Relaxed surfaces of Zr2Sn (I4/mmm)

Miller indices refer to the conventional cell with roughly a = 4.2 Å, c = 16.0 Å. A slab's termination, or an adsorbate's site, needn't be the most stable one. Unless it was free, the lattice is the bulk crystal's, which may come from another functional.

A (112) slab (16 Sn and 32 Zr atoms), relaxed in r2SCAN:
48
Lattice="8.5959 0 0 0.0026 11.6459 0 0 0 24.4289" pbc="T T F"
Sn 0.279 2.996 7.332
Sn 0.28 8.819 7.332
Zr 6.437 4.582 7.918
Zr 6.438 10.405 7.918
Zr 0.774 0.109 8.046
Zr 0.775 5.931 8.046
Zr 6.264 1.764 8.266
Zr 6.265 7.587 8.266
Sn 3.684 0.039 8.436
Sn 3.685 5.862 8.436
Zr 2.922 2.93 8.656
Zr 2.923 8.753 8.656
Sn 7.698 0.019 10.369
Zr 8.393 2.943 10.355
Sn 7.699 5.842 10.369
Zr 8.395 8.766 10.355
Zr 5.181 4.173 10.648
Zr 5.183 9.996 10.648
Zr 5.057 1.29 10.97
Zr 5.059 7.113 10.97
Zr 2.011 0.01 11.09
Zr 2.012 5.833 11.09
Sn 2.524 2.914 11.536
Sn 2.525 8.737 11.536
Sn 6.782 2.889 12.893
Sn 6.784 8.712 12.893
Zr 7.295 5.793 13.339
Zr 7.296 11.616 13.339
Zr 4.249 4.514 13.459
Zr 4.25 10.337 13.459
Zr 4.125 1.63 13.781
Zr 4.126 7.453 13.781
Zr 0.913 2.86 14.074
Sn 1.608 5.785 14.06
Zr 0.914 8.683 14.074
Sn 1.61 11.607 14.06
Zr 6.384 2.873 15.773
Zr 6.385 8.696 15.773
Sn 5.622 5.764 15.992
Sn 5.623 11.587 15.992
Zr 3.042 4.04 16.163
Zr 3.043 9.862 16.163
Zr 8.532 5.695 16.383
Zr 8.533 11.518 16.383
Zr 2.869 1.221 16.511
Zr 2.871 7.044 16.511
Sn 0.431 2.808 17.097
Sn 0.432 8.63 17.097

A (001) slab (8 Sn and 16 Zr atoms, net moment 2.2 μB), relaxed in r2SCAN:
24
Lattice="4.1155 0 0 0 8.2386 0 0 0 28.8462" pbc="T T F"
Zr 0 0.002 7.887
Zr 0 4.121 7.87
Sn 2.058 2.065 8.008
Sn 2.058 6.179 8.009
Zr 2.058 0.003 10.357
Zr 0 2.059 10.357
Zr 2.058 4.122 10.36
Zr 0 6.184 10.358
Sn 2.058 2.062 12.644
Sn 2.058 6.182 12.644
Zr 0 0.003 13.255
Zr 0 4.121 13.255
Zr 2.058 2.062 15.591
Zr 2.058 6.182 15.591
Sn 0 0.003 16.202
Sn 0 4.122 16.202
Zr 2.058 0.006 18.489
Zr 0 2.062 18.489
Zr 2.058 4.119 18.489
Zr 0 6.182 18.486
Sn 0 0 20.838
Sn 0 4.125 20.838
Zr 2.058 2.063 20.959
Zr 2.058 6.182 20.976

A (116) slab (24 Sn and 48 Zr atoms), relaxed in r2SCAN:
72
Lattice="11.6459 0 0 -5.8302 11.9035 0 0 0 27.1374" pbc="T T F"
Sn 0.007 7.605 7.785
Sn 5.83 7.605 7.785
Zr -2.891 7.239 7.872
Zr 2.932 7.239 7.872
Zr -4.553 10.316 8.554
Zr 1.27 10.316 8.554
Zr -1.743 10.01 8.802
Zr 4.08 10.01 8.802
Sn 2.858 0.835 9.134
Sn 8.681 0.835 9.134
Zr 0.023 5.078 9.64
Zr 5.846 5.078 9.64
Sn 2.925 5.153 9.877
Sn 8.748 5.153 9.877
Zr -0.085 0.926 9.958
Zr 5.737 0.926 9.958
Zr 1.672 7.943 10.457
Zr 7.495 7.943 10.457
Zr -1.268 7.675 10.643
Zr 4.555 7.675 10.643
Sn 0.002 10.319 11.306
Sn 5.825 10.319 11.306
Zr 2.911 2.594 11.487
Zr 8.733 2.594 11.487
Zr -2.918 10.889 11.642
Zr 2.905 10.889 11.642
Sn -0.002 3.103 11.887
Sn 5.821 3.103 11.887
Zr 1.307 5.766 12.483
Zr 7.13 5.766 12.483
Zr -1.6 5.573 12.686
Zr 4.223 5.573 12.686
Sn -2.877 8.287 13.207
Sn 2.946 8.287 13.207
Zr -0.019 0.528 13.383
Zr 5.804 0.528 13.383
Zr 0.038 8.635 13.754
Zr 5.861 8.635 13.754
Sn 2.896 0.877 13.93
Sn 8.719 0.877 13.93
Zr 1.619 3.59 14.451
Zr 7.442 3.59 14.451
Zr -1.288 3.398 14.655
Zr 4.534 3.398 14.655
Sn 0.021 6.061 15.251
Sn 5.844 6.061 15.251
Zr -2.893 10.178 15.495
Zr 2.93 10.178 15.495
Zr -2.891 6.569 15.651
Zr 2.931 6.569 15.651
Sn 0.01 10.748 15.832
Sn 5.832 10.748 15.832
Zr 1.287 1.489 16.494
Zr 7.11 1.489 16.494
Zr 4.17 1.22 16.68
Zr 9.993 1.22 16.68
Zr 0.105 8.237 17.18
Zr 5.927 8.237 17.18
Sn 2.917 4.01 17.26
Sn 8.74 4.01 17.26
Zr -0.004 4.085 17.498
Zr 5.819 4.085 17.498
Sn -2.839 8.328 18.004
Sn 2.984 8.328 18.004
Zr -4.068 11.057 18.335
Zr 1.755 11.057 18.335
Zr -1.258 10.751 18.583
Zr 4.565 10.751 18.583
Zr 2.91 1.924 19.265
Zr 8.733 1.924 19.265
Sn 0.012 1.558 19.352
Sn 5.835 1.558 19.352

A (213) slab (24 Sn and 48 Zr atoms, net moment 7.9 μB), relaxed in r2SCAN:
72
Lattice="9.2094 0 0 -1.8441 17.0926 0 0 0 25.453" pbc="T T F"
Zr 5.484 17.004 7.697
Sn 2.036 6.705 7.963
Sn 1.101 15.11 7.996
Zr 7.516 14.315 8.081
Zr -0.57 5.573 8.16
Sn 8.35 2.723 8.288
Sn 7.491 11.417 8.347
Zr 0.987 0.267 8.441
Zr 0.089 9.072 8.638
Zr 3.821 0.663 9.109
Zr 2.885 9.296 9.076
Zr 1.726 4.018 9.35
Zr 0.865 12.488 9.369
Zr 3.679 14.988 9.465
Zr 4.479 6.333 9.557
Zr 5.544 9.652 9.88
Sn 7.264 7.284 9.987
Sn 3.738 12.078 9.973
Sn 4.629 3.515 10.058
Zr 6.432 1.124 10.178
Sn 6.417 15.845 10.232
Zr 6.493 12.947 10.849
Zr 7.431 4.433 10.876
Zr 0.944 6.948 10.919
Zr 0.074 15.49 10.913
Zr -0.08 1.534 11.013
Zr 8.085 10.068 11.067
Zr 2.752 1.76 11.701
Sn 3.642 7.967 11.745
Zr 1.787 10.343 11.684
Sn 2.741 16.467 11.794
Sn 0.906 4.218 12.131
Sn -0.042 12.771 12.126
Zr 2.811 13.567 12.457
Zr 3.725 5.084 12.585
Zr 4.659 10.63 12.626
Zr 5.461 2.079 12.827
Zr 6.395 7.625 12.868
Zr 5.465 16.235 12.996
Sn 0.004 8.491 13.322
Sn -0.892 17.031 13.327
Sn 6.477 4.742 13.708
Sn 5.535 13.334 13.659
Zr 8.332 2.366 13.769
Zr 7.368 10.949 13.752
Zr 2.035 2.641 14.386
Zr 0.99 11.175 14.44
Zr -0.034 5.761 14.534
Zr -1.008 14.311 14.54
Zr 2.688 8.276 14.577
Zr 1.782 16.854 14.604
Sn 1.859 13.957 15.221
Zr 3.688 11.585 15.275
Sn 5.49 9.194 15.395
Sn 6.382 0.631 15.48
Sn 2.855 5.425 15.466
Zr 4.576 3.057 15.573
Zr 5.641 6.376 15.896
Zr 4.596 14.813 15.988
Zr 0.045 0.221 16.084
Zr -0.815 8.691 16.103
Zr 6.299 12.046 16.344
Zr 7.235 3.413 16.377
Zr 0.821 3.637 16.815
Zr -0.077 12.442 17.012
Sn 2.629 1.292 17.106
Sn 1.77 9.986 17.165
Zr 1.48 7.136 17.293
Zr 0.76 15.487 17.372
Sn 8.084 6.004 17.49
Sn 7.175 14.692 17.457
Zr 2.792 12.798 17.756

A (114) slab (20 Sn and 40 Zr atoms), relaxed in r2SCAN:
60
Lattice="10.381 0 0 -3.261 11.18 0 0 0 25.4523" pbc="T T F"
Sn 9.415 2.771 7.686
Sn 7.784 8.361 7.686
Zr 8.22 5.463 7.766
Zr 6.589 11.053 7.766
Zr 2.067 2.302 7.892
Zr 0.437 7.892 7.892
Sn 4.93 1.529 7.962
Sn 3.299 7.119 7.962
Zr 1.018 5.134 8.152
Zr -0.613 10.724 8.152
Zr 4.368 4.424 8.723
Zr 2.738 10.014 8.723
Zr 7.147 2.066 9.825
Zr 5.516 7.656 9.825
Sn 6.792 5.002 10.219
Sn 5.162 10.592 10.219
Zr 0.311 1.439 10.265
Zr -1.319 7.029 10.265
Zr -0.655 4.241 10.408
Zr -2.285 9.831 10.408
Sn 2.294 3.713 10.55
Sn 0.664 9.303 10.55
Zr 3.68 1.098 10.793
Zr 2.049 6.688 10.793
Zr 4.661 4.442 12.179
Zr 3.03 10.032 12.179
Sn 5.933 1.762 12.589
Sn 4.303 7.352 12.589
Zr 8.93 1.08 12.726
Zr 8.115 3.875 12.726
Zr 7.3 6.67 12.726
Zr 6.484 9.465 12.726
Sn 1.546 0.398 12.863
Sn -0.085 5.988 12.863
Zr 1.188 3.308 13.273
Zr -0.443 8.898 13.273
Zr 3.799 1.062 14.659
Zr 2.169 6.652 14.659
Sn 3.555 4.037 14.902
Sn 1.924 9.627 14.902
Zr 6.504 3.509 15.045
Zr 4.873 9.099 15.045
Zr 7.168 0.721 15.187
Sn 9.437 2.747 15.233
Zr 5.537 6.311 15.187
Sn 7.807 8.337 15.233
Zr 0.333 0.093 15.628
Zr -1.298 5.683 15.628
Zr 1.481 3.326 16.729
Zr -0.15 8.916 16.729
Zr 4.831 2.616 17.3
Zr 3.2 8.206 17.3
Sn 2.55 0.63 17.49
Sn 0.919 6.22 17.49
Zr 3.782 5.448 17.561
Zr 2.151 11.038 17.561
Zr 8.01 2.286 17.687
Zr 6.379 7.876 17.687
Sn 6.815 4.979 17.766
Sn 5.185 10.569 17.766

A (100) slab (24 Sn and 48 Zr atoms), relaxed in r2SCAN:
72
Lattice="8.2386 0 0 4.1214 16.1762 0 0 0 25.2888" pbc="T T F"
Sn 4.123 5.841 7.315
Sn 8.242 5.841 7.315
Zr 2.061 8.088 7.278
Zr 6.18 8.088 7.278
Sn 4.118 10.335 7.315
Sn 8.237 10.335 7.315
Zr 2.06 0 7.472
Zr 6.179 0 7.472
Zr 4.116 2.905 7.739
Zr 8.235 2.905 7.739
Zr 4.125 13.272 7.739
Zr 8.244 13.272 7.739
Zr 4.12 8.088 9.421
Zr 8.24 8.088 9.421
Zr 2.061 5.193 9.473
Zr 6.18 5.193 9.473
Zr 6.18 10.983 9.473
Zr 10.299 10.983 9.473
Zr 0 0 9.556
Zr 4.119 0 9.556
Sn 2.059 2.214 9.631
Sn 6.178 2.214 9.631
Sn 6.182 13.962 9.631
Sn 10.301 13.962 9.631
Sn 4.12 5.831 11.539
Sn 8.239 5.831 11.539
Zr 2.061 8.088 11.514
Zr 6.18 8.088 11.514
Sn 4.121 10.345 11.539
Sn 8.24 10.345 11.539
Zr 2.06 0 11.718
Zr 6.179 0 11.718
Zr 4.119 2.87 11.669
Zr 8.239 2.87 11.669
Zr 4.121 13.307 11.669
Zr 8.241 13.307 11.669
Zr 2.061 5.218 13.62
Zr 6.18 5.218 13.62
Zr 4.12 8.088 13.571
Zr 8.24 8.088 13.571
Zr 6.18 10.958 13.62
Zr 10.3 10.958 13.62
Zr 0 0 13.774
Zr 4.119 0 13.774
Sn 2.06 2.257 13.75
Sn 6.179 2.257 13.75
Sn 6.181 13.919 13.75
Sn 10.3 13.919 13.75
Sn 4.121 5.874 15.658
Sn 8.241 5.874 15.658
Zr 2.061 8.088 15.733
Zr 6.18 8.088 15.733
Sn 4.119 10.302 15.658
Sn 8.239 10.302 15.658
Zr 4.119 2.895 15.816
Zr 8.239 2.895 15.816
Zr 4.121 13.281 15.816
Zr 8.241 13.281 15.816
Zr 2.06 0 15.868
Zr 6.179 0 15.868
Zr 2.064 5.184 17.55
Zr 6.184 5.184 17.55
Zr 6.176 10.993 17.55
Zr 10.296 10.993 17.55
Zr 4.12 8.088 17.817
Zr 8.24 8.088 17.817
Zr 0 0 18.01
Zr 4.119 0 18.01
Sn 2.057 2.247 17.974
Sn 6.176 2.247 17.974
Sn 6.184 13.929 17.974
Sn 10.303 13.929 17.974

A (107) slab (24 Sn and 48 Zr atoms, net moment 7.7 μB), relaxed in r2SCAN:
72
Lattice="8.2311 0 0 2.0578 16.5323 0 0 0 27.0918" pbc="T T F"
Sn 4.125 13.786 7.521
Sn 8.222 13.786 7.517
Zr 8.23 1.443 7.905
Zr 2.057 11.793 8.215
Zr 6.178 11.773 8.245
Zr 5.697 0.146 8.459
Zr 2.535 0.152 8.456
Zr 2.058 15.097 9.237
Sn 2.12 2.962 9.28
Sn 6.11 2.956 9.283
Zr 8.225 4.92 9.325
Zr 4.12 5.077 9.288
Sn 4.116 9.948 9.399
Sn 8.232 9.937 9.394
Zr 6.173 14.605 9.646
Zr 2.076 7.789 10.102
Zr 6.158 7.781 10.085
Zr 3.864 12.905 10.529
Zr 8.479 12.915 10.526
Zr 8.235 1.531 10.938
Zr 4.113 1.481 11.024
Zr 6.182 11.294 11.385
Sn 4.092 15.88 11.413
Sn 8.256 15.883 11.417
Zr 2.045 10.899 11.573
Sn 4.115 6.45 11.747
Sn 8.232 6.441 11.712
Zr 2.064 4.309 11.985
Zr 6.167 4.312 11.98
Zr 4.337 9.376 12.434
Zr 8.013 9.369 12.44
Zr 2.062 14.371 13.02
Zr 6.168 14.366 13.026
Zr 2.045 7.745 13.421
Sn 4.11 12.241 13.461
Sn 8.235 12.248 13.479
Sn 4.121 2.86 13.631
Sn 8.227 2.854 13.613
Zr 6.186 7.356 13.671
Zr 2.063 0.735 14.066
Zr 6.169 0.731 14.071
Zr 3.894 5.725 14.658
Zr 8.449 5.733 14.652
Zr 2.064 10.789 15.111
Zr 6.167 10.792 15.107
Sn 4.116 8.651 15.345
Sn 8.23 8.66 15.38
Zr 6.186 4.202 15.518
Zr 2.049 3.807 15.707
Sn 2.033 15.75 15.674
Sn 6.197 15.753 15.679
Zr 4.118 13.62 16.068
Zr 8.227 13.571 16.153
Zr 4.367 2.196 16.563
Zr 7.983 2.186 16.566
Zr 2.073 7.32 17.006
Zr 6.155 7.312 16.99
Zr 2.058 0.496 17.446
Sn 4.115 5.153 17.693
Sn 8.23 5.164 17.698
Zr 4.111 10.025 17.804
Zr 8.237 10.181 17.766
Sn 2.121 12.145 17.809
Sn 6.111 12.139 17.812
Zr 6.173 0.004 17.855
Zr 5.696 14.95 18.636
Zr 2.534 14.955 18.633
Zr 2.053 3.328 18.847
Zr 6.175 3.308 18.877
Zr 8.232 13.659 19.186
Sn 4.106 1.315 19.57
Sn 8.241 1.315 19.575

A (1 0 13) slab (20 Sn and 40 Zr atoms, net moment 3.2 μB), relaxed in r2SCAN with the first 29 atoms held:
60
Lattice="4.1155 0 0 2.0578 27.9695 0 0 0 28.8526" pbc="T T F"
Zr 2.058 18.518 11.822
Sn 4.116 20.669 11.823
Zr 4.116 1.239 12.044
Sn 2.058 9.779 12.265
Zr 4.116 11.931 12.266
Zr 2.058 3.211 12.639
Zr 2.058 22.461 13.013
Sn 4.116 24.612 13.014
Zr 4.116 5.183 13.235
Sn 2.058 13.722 13.456
Zr 4.116 15.874 13.457
Zr 2.058 7.154 13.831
Sn 2.058 0.586 14.205
Zr 2.058 26.404 14.204
Zr 4.116 9.126 14.426
Sn 2.058 17.666 14.647
Zr 4.116 19.817 14.648
Zr 2.058 11.098 15.022
Zr 4.116 2.378 15.395
Sn 2.058 4.529 15.397
Zr 4.116 13.069 15.617
Sn 2.058 21.609 15.838
Zr 4.116 23.76 15.84
Zr 2.058 15.041 16.213
Zr 4.116 6.321 16.587
Sn 2.058 8.473 16.588
Zr 4.116 17.013 16.809
Sn 2.058 25.552 17.03
Zr 4.116 27.704 17.031
Sn 4.116 21.824 7.455
Zr 2.058 23.895 7.78
Sn 4.116 25.853 8.568
Zr 2.058 17.021 8.678
Zr 4.116 19.174 9.022
Zr 2.058 27.901 9.057
Zr 2.058 21.201 9.6
Sn 2.058 1.893 9.779
Zr 4.116 3.914 10.282
Zr 4.116 23.246 10.256
Zr 2.058 14.63 10.74
Sn 4.116 16.686 10.688
Zr 2.058 25.235 10.823
Sn 2.058 5.875 10.97
Zr 4.116 7.882 11.408
Zr 4.116 27.224 11.414
Zr 4.116 10.366 17.44
Zr 2.058 19.002 17.448
Sn 2.058 12.382 17.877
Zr 2.058 3.583 18.024
Zr 4.116 20.992 18.025
Sn 4.116 1.618 18.268
Zr 4.116 14.337 18.588
Zr 2.058 22.972 18.587
Sn 2.058 16.358 19.075
Zr 4.116 25.01 19.217
Zr 2.058 27.029 19.666
Zr 4.116 18.335 19.786
Sn 2.058 20.393 20.309
Zr 4.116 22.371 21.067
Sn 2.058 24.489 21.372

A (105) slab (24 Sn and 48 Zr atoms, net moment 9.4 μB), relaxed in r2SCAN:
72
Lattice="8.2311 0 0 2.0578 13.0939 0 0 0 30.267" pbc="T T F"
Zr 2.054 11.744 7.897
Sn 2.077 3.086 8.276
Sn 6.161 3.064 8.267
Zr 7.79 13.038 8.674
Zr 4.557 13.051 8.668
Zr 6.156 7.911 8.779
Zr 2.076 8.118 8.847
Sn 4.208 10.086 9.01
Sn 8.146 10.063 9.012
Zr 8.21 5.043 9.193
Zr 4.144 5.097 9.203
Zr 8.238 1.409 9.634
Zr 4.114 1.805 10.148
Zr 2.059 11.215 10.863
Sn 2.053 6.192 10.956
Sn 6.182 6.177 11.011
Zr 6.178 11.269 10.951
Zr 1.799 3.228 11.38
Zr 6.431 3.211 11.371
Zr 4.118 8.289 11.466
Zr 8.231 8.305 11.482
Sn 2.034 0.205 11.677
Sn 6.2 0.199 11.68
Zr 4.105 4.694 12.579
Zr 8.246 4.998 12.828
Sn 2.065 9.476 13.297
Sn 6.166 9.47 13.3
Zr 4.12 1.463 13.503
Zr 8.23 1.456 13.496
Zr 2.229 6.475 13.96
Zr 6.009 6.488 13.979
Zr 4.121 11.502 14.049
Zr 8.223 11.497 14.054
Sn 2.059 3.432 14.436
Sn 6.176 3.439 14.424
Zr 8.24 7.968 15.033
Zr 4.107 8.229 15.234
Sn 2.057 12.766 15.831
Sn 6.171 12.758 15.843
Zr 4.123 4.701 16.213
Zr 8.225 4.695 16.218
Zr 1.887 9.723 16.307
Zr 6.337 9.71 16.288
Zr 2.059 1.648 16.771
Zr 6.169 1.64 16.764
Sn 2.051 6.721 16.97
Sn 6.181 6.728 16.967
Zr 4.101 11.2 17.439
Zr 8.242 11.503 17.688
Sn 4.089 2.905 18.587
Sn 8.255 2.899 18.59
Zr 4.116 7.892 18.785
Zr 8.229 7.908 18.801
Zr 2.316 12.969 18.887
Zr 5.915 12.986 18.896
Zr 6.169 4.929 19.316
Sn 2.063 10.006 19.311
Sn 6.165 10.021 19.256
Zr 2.057 4.982 19.404
Zr 6.175 1.298 20.119
Zr 2.05 1.694 20.633
Zr 8.202 11.101 21.064
Zr 4.137 11.154 21.074
Sn 4.201 6.135 21.255
Sn 8.138 6.112 21.257
Zr 2.039 8.08 21.42
Zr 6.191 8.286 21.488
Zr 7.789 3.146 21.599
Zr 4.556 3.16 21.593
Sn 4.128 0.04 22
Sn 8.212 0.017 21.991
Zr 2.061 4.453 22.37

A (2 1 11) slab (20 Sn and 40 Zr atoms, net moment 2.8 μB), relaxed in r2SCAN with the first 19 atoms held:
60
Lattice="9.2094 0 0 2.7563 12.9583 0 0 0 26.5712" pbc="T T F"
Zr 6.452 0.733 11.562
Zr 3.689 0.014 12.137
Zr 10.133 4.688 12.088
Sn 2.764 9.406 12.096
Sn 7.371 3.581 12.177
Zr 9.212 8.299 12.185
Zr 3.684 12.253 12.711
Zr 4.609 3.249 13.237
Sn 6.449 7.967 13.245
Sn 1.847 2.143 13.326
Zr 3.687 6.86 13.334
Zr 10.131 11.534 13.286
Zr 7.369 10.815 13.86
Zr 8.294 1.811 14.386
Sn 10.134 6.529 14.394
Zr 4.607 10.096 14.435
Sn 5.532 0.704 14.475
Zr 7.372 5.422 14.483
Zr 11.054 9.377 15.009
Sn 3.752 2.426 7.436
Zr 1.046 1.4 7.957
Zr 4.821 5.27 8.257
Sn 7.409 0.806 8.511
Sn 5.286 8.163 8.532
Zr 1.925 4.416 8.707
Zr 7.383 12.819 8.925
Zr 8.017 8.819 9.029
Zr 8.252 3.724 9.191
Sn 4.604 12.246 9.742
Zr 5.571 2.917 9.783
Sn 9.294 6.439 9.807
Zr 2.816 7.504 9.935
Zr 11.027 11.241 9.974
Zr 2.802 2.174 10.446
Zr 6.487 6.209 10.844
Zr 9.207 1.485 10.963
Sn 3.736 5.003 11.038
Zr 5.568 9.695 11.028
Sn 8.296 10.893 10.972
Zr 8.281 8.715 15.513
Zr 2.745 0.417 15.561
Sn 4.581 5.083 15.595
Sn 2.781 12.177 15.601
Zr 1.81 3.936 15.714
Zr 5.528 7.893 16.169
Zr 9.263 11.898 16.614
Zr 5.459 2.518 16.71
Sn 8.18 3.682 16.688
Sn 6.453 10.828 16.834
Zr 2.655 7.078 16.919
Zr 8.91 6.603 17.187
Zr 9.261 1.268 17.596
Zr 3.673 10.202 17.644
Sn 2.813 2.056 18.021
Sn 10.091 9.329 18.026
Zr 6.394 5.603 18.061
Zr 3.828 4.795 18.529
Zr 1.024 4.378 18.675
Zr 7.257 8.744 18.665
Sn 4.563 7.73 19.174

A (101) slab (16 Sn and 32 Zr atoms), relaxed in r2SCAN:
48
Lattice="4.1155 0 0 0 16.6919 0 0 0 30.9682" pbc="T T F"
Zr 2.058 0.467 7.531
Zr 0 14.897 8.47
Sn 2.058 3.383 8.623
Zr 2.058 6.176 8.791
Sn 0 11.986 8.798
Zr 2.058 9.927 9.316
Zr 0 1.291 9.468
Sn 0 7.815 9.892
Sn 2.058 15.951 10.226
Zr 0 4.774 10.689
Zr 2.058 13.051 10.745
Zr 0 10.375 11.432
Zr 2.058 2.022 11.49
Zr 2.058 7.561 12.089
Zr 0 15.931 12.32
Sn 2.058 4.728 12.916
Sn 0 13.04 12.911
Zr 0 2.541 13.493
Zr 2.058 10.857 13.469
Sn 0 8.655 13.981
Sn 2.058 0.391 14.093
Zr 2.058 14.177 14.739
Zr 0 5.819 14.8
Zr 2.058 3.092 15.509
Zr 0 11.349 15.455
Zr 0 0.263 16.226
Zr 2.058 8.621 16.165
Sn 0 14.049 16.872
Sn 2.058 5.785 16.984
Zr 0 3.584 17.496
Zr 2.058 11.9 17.469
Sn 0 9.713 18.048
Sn 2.058 1.4 18.053
Zr 2.058 15.201 18.645
Zr 0 6.88 18.875
Zr 2.058 4.065 19.533
Zr 0 12.418 19.475
Zr 0 1.389 20.219
Zr 2.058 9.667 20.274
Sn 0 15.181 20.739
Sn 2.058 6.626 21.073
Zr 2.058 13.15 21.5
Zr 0 4.513 21.649
Sn 2.058 2.454 22.167
Zr 0 8.266 22.173
Sn 0 11.059 22.342
Zr 2.058 16.234 22.497
Zr 0 13.977 23.435

A (301) slab (16 Sn and 32 Zr atoms, net moment 2.1 μB), relaxed in r2SCAN with the first 18 atoms held:
48
Lattice="4.1155 0 0 2.0578 24.3518 0 0 0 25.7011" pbc="T T F"
Sn 2.058 1.726 10.868
Zr 2.058 4.667 11.116
Zr 4.116 7.536 11.36
Zr 2.058 10.404 11.605
Sn 2.058 13.345 11.853
Zr 4.116 15.595 12.044
Sn 2.058 17.845 12.236
Zr 2.058 20.785 12.484
Zr 4.116 23.654 12.728
Zr 4.116 2.171 12.973
Sn 4.116 5.111 13.221
Zr 2.058 7.361 13.413
Sn 4.116 9.611 13.604
Zr 4.116 12.552 13.852
Zr 2.058 15.42 14.097
Zr 4.116 18.289 14.341
Sn 4.116 21.23 14.589
Zr 2.058 23.479 14.781
Sn 2.058 13.976 7.561
Zr 4.116 16.155 7.801
Zr 2.058 11.211 8.023
Sn 2.058 18.326 8.062
Zr 2.058 21.253 8.542
Zr 4.116 24.032 8.558
Zr 4.116 2.449 9.004
Sn 4.116 5.412 9.048
Zr 2.058 7.585 9.21
Sn 4.116 9.795 9.424
Zr 4.116 12.906 9.709
Zr 2.058 15.861 9.95
Zr 4.116 18.668 10.248
Sn 4.116 21.624 10.507
Zr 2.058 23.855 10.63
Sn 2.058 1.359 14.94
Zr 2.058 4.319 15.233
Zr 4.116 7.156 15.526
Zr 2.058 10 15.74
Sn 2.058 12.984 15.879
Zr 4.116 15.213 16.226
Zr 2.058 20.486 16.434
Sn 2.058 17.497 16.517
Zr 4.116 1.801 16.893
Zr 4.116 23.313 16.865
Sn 4.116 4.737 17.428
Zr 2.058 6.971 17.693
Sn 4.116 9.199 17.821
Zr 4.116 12.207 17.756
Zr 2.058 14.68 18.26

A (1 0 11) slab (16 Sn and 32 Zr atoms, net moment 1.7 μB), relaxed in r2SCAN with the first 23 atoms held:
48
Lattice="4.1155 0 0 2.0578 24.0577 0 0 0 27.5626" pbc="T T F"
Zr 2.058 0.187 11.646
Sn 2.058 8.94 11.655
Zr 2.058 15.518 11.704
Zr 4.116 6.792 11.762
Sn 2.058 22.096 11.753
Zr 4.116 13.578 12.396
Sn 2.058 5.06 13.04
Zr 4.116 20.365 13.031
Zr 4.116 2.912 13.147
Zr 2.058 11.639 13.089
Sn 2.058 18.217 13.138
Zr 4.116 9.699 13.781
Sn 2.058 1.181 14.424
Zr 4.116 16.486 14.416
Zr 2.058 7.759 14.474
Sn 2.058 14.337 14.523
Zr 2.058 23.09 14.532
Zr 4.116 5.819 15.166
Zr 4.116 12.606 15.8
Sn 4.116 21.359 15.809
Zr 2.058 3.88 15.859
Sn 2.058 10.458 15.908
Zr 2.058 19.211 15.917
Sn 2.058 20.732 7.449
Zr 4.116 18.674 7.877
Zr 2.058 1.49 8.369
Sn 2.058 16.744 8.757
Zr 2.058 23.443 8.948
Zr 4.116 14.721 9.357
Zr 4.116 21.454 9.562
Sn 2.058 12.793 10.161
Zr 2.058 19.427 10.316
Sn 4.116 1.967 10.395
Zr 2.058 4.023 10.401
Zr 4.116 10.796 10.717
Zr 4.116 17.468 10.994
Zr 4.116 1.921 16.574
Zr 4.116 8.598 16.842
Zr 2.058 15.427 17.094
Sn 4.116 17.401 17.248
Zr 4.116 24.022 17.23
Sn 2.058 6.599 17.404
Zr 2.058 22.018 17.961
Zr 4.116 4.673 18.211
Zr 4.116 20.025 18.515
Sn 2.058 2.641 18.803
Zr 4.116 0.702 19.674
Sn 4.116 22.66 20.088

A (109) slab (16 Sn and 32 Zr atoms, net moment 4.5 μB), relaxed in r2SCAN with the first 19 atoms held:
48
Lattice="4.1155 0 0 2.0578 20.2237 0 0 0 29.0236" pbc="T T F"
Zr 4.116 6.205 12.041
Sn 4.116 12.772 12.442
Zr 2.058 14.908 12.697
Zr 2.058 8.093 12.864
Zr 2.058 1.278 13.032
Sn 4.116 3.414 13.286
Zr 4.116 9.981 13.688
Sn 4.116 16.547 14.09
Zr 2.058 18.684 14.344
Zr 2.058 11.868 14.512
Zr 2.058 5.053 14.679
Sn 4.116 7.19 14.934
Zr 4.116 13.756 15.336
Sn 2.058 0.099 15.737
Zr 4.116 2.235 15.992
Zr 2.058 15.644 16.159
Zr 2.058 8.829 16.327
Sn 4.116 10.965 16.581
Zr 4.116 17.532 16.983
Sn 4.116 1.202 7.475
Zr 2.058 3.274 8.034
Zr 2.058 18.648 8.835
Sn 4.116 5.167 9.022
Zr 2.058 0.392 9.524
Zr 2.058 7.181 9.744
Sn 2.058 15.884 9.848
Zr 4.116 13.908 9.897
Zr 4.116 2.366 10.416
Sn 4.116 9.089 10.702
Zr 2.058 11.236 11.077
Zr 2.058 4.292 11.208
Zr 4.116 17.561 11.268
Sn 2.058 19.77 11.613
Sn 2.058 3.957 17.46
Zr 4.116 6.121 17.696
Zr 2.058 19.433 17.825
Zr 2.058 12.515 17.933
Sn 4.116 14.643 18.316
Zr 2.058 1.139 18.624
Sn 2.058 7.774 19.035
Zr 4.116 9.812 19.192
Zr 2.058 16.545 19.275
Zr 4.116 3.115 19.566
Sn 4.116 18.543 19.991
Zr 2.058 5.082 20.384
Zr 4.116 0.183 21
Zr 4.116 7.18 20.982
Sn 2.058 2.207 21.576
